Relaxed crystal structures

Au3Tl3As2 (R-3m), relaxed in r2SCAN+rVV10:
{"group": "R-3m", "cell": {"a": 5.988, "c": 19.423}, "sites": [["Au", "9d", 0.5, 0, 0.5], ["Tl", "3a", 0, 0, 0], ["Tl", "6c", 0, 0, 0.4159], ["As", "6c", 0, 0, 0.2606]]}

K3Tl3As2 (P-62m), relaxed in r2SCAN+rVV10:
{"group": "P-62m", "cell": {"a": 7.797, "c": 5.036}, "sites": [["K", "3g", 0.6137, 0, 0.5], ["Tl", "3f", 0.2672, 0, 0], ["As", "2c", "1/3", "2/3", 0]]}

K3Pt2Tl3 (P-62m), relaxed in r2SCAN+rVV10:
{"group": "P-62m", "cell": {"a": 7.474, "c": 5.088}, "sites": [["K", "3g", 0.6137, 0, 0.5], ["Tl", "3f", 0.2758, 0, 0], ["Pt", "2c", "1/3", "2/3", 0]]}

K3Au2Tl3 (P-62m), relaxed in r2SCAN+rVV10:
{"group": "P-62m", "cell": {"a": 7.514, "c": 5.226}, "sites": [["K", "3g", 0.6122, 0, 0.5], ["Tl", "3f", 0.2501, 0, 0], ["Au", "2c", "1/3", "2/3", 0]]}

K3Tl3Pb2 (R-3m), relaxed in r2SCAN+rVV10:
{"group": "R-3m", "cell": {"a": 6.41, "c": 23.679}, "sites": [["Tl", "9d", 0.5, 0, 0.5], ["K", "3a", 0, 0, 0], ["K", "6c", 0, 0, 0.4209], ["Pb", "6c", 0, 0, 0.2773]]}

Cs3Tl3As2 (R-3m), relaxed in r2SCAN+rVV10:
{"group": "R-3m", "cell": {"a": 6.306, "c": 25.614}, "sites": [["Tl", "9d", 0.5, 0, 0.5], ["Cs", "3a", 0, 0, 0], ["Cs", "6c", 0, 0, 0.4055], ["As", "6c", 0, 0, 0.2663]]}

K3Tl3As2 (Cmmm), relaxed in r2SCAN:
{"group": "Cmmm", "cell": {"a": 11.058, "b": 10.869, "c": 4.715}, "sites": [["Tl", "2a", 0, 0, 0], ["Tl", "4h", 0.1888, 0, 0.5], ["As", "4j", 0, 0.1902, 0.5], ["K", "4e", 0.25, 0.25, 0], ["K", "2c", 0.5, 0, 0.5]]}

K3Tl3As2 (R32), relaxed in r2SCAN+rVV10:
{"group": "R32", "cell": {"a": 9.895, "c": 10.517}, "sites": [["K", "9d", 0.4457, 0, 0], ["Tl", "9d", 0.7943, 0, 0], ["As", "6c", 0, 0, 0.1882]]}
